Zn3BiPAs2 (P-6m2)

Zn3BiPAs2 was modelled from Mg3BiPAs2 (P-6m2; itself a randomly generated crystal) by replacing Mg by Zn.

How was it computed?
VASP relaxed the cell in r2SCAN, with PBE PAW potentials (P, Zn, As, Bi_d), a 500 eV cutoff, Gaussian smearing of 0.1 eV. A copy was also relaxed with LDA (GPAW) and the machine-learned potential PET-MAD-S 1.6.

Computing times, on virtual CPUs of a shared server
Method | k-points | One run
r2SCAN (VASP) | 10×10×4 | not given
r2SCAN (GPAW) | 10×10×4 | 8.8 min on 2 CPUs
LDA (GPAW) | 10×10×4 | 2.5 min on 2 CPUs
PET-MAD-S 1.6 | n/a | under 1 s on 1 CPU
One run is the wall time to compute the 7-atom cell from scratch, at fixed geometry with those k-points, plus any analysis of its bands, orbitals and charges, which differs between methods.

A machine-learned potential finds that this structure, once disturbed, distorts and gains at least 128 meV per atom. The density of states is a broadened average over interpolated bands, and can be 20% or more from the value at the Fermi level itself. The formation energy's elemental references include orthorhombic P.

Where are the atoms?
The crystal is hexagonal (P-6m2). Its primitive cell in fractional coordinates:
a, b, c = 4.514, 4.514, 10.547 Å; α, β, γ = 90°, 90°, 120°
Zn 0.6667 0.3333 0.5
Zn 0 0 0.2448
Zn 0 0 0.7552
P 0 0 0
As 0.6667 0.3333 0.2809
As 0.6667 0.3333 0.7191
Bi 0.6667 0.3333 0

What does the calculation predict?
Property | r2SCAN | LDA | PET-MAD-S 1.6
Formation energy (eV/atom) | 0.096 | 0.209 | 0.110
Volume per atom (Å³) | 26.58 | 25.29 | 26.41
Density of states at E_F (states/eV per atom) | 0.14 | 0.16 | n/a

It has no band gap in r2SCAN, and the states at the Fermi level are mainly Bi p and Zn s.

What is known of its stability?
At 0 K, PET-MAD-S 1.6 finds it unstable, with imaginary vibration at the zone centre (down to 31i cm⁻¹). In r2SCAN it is unstable against its elements.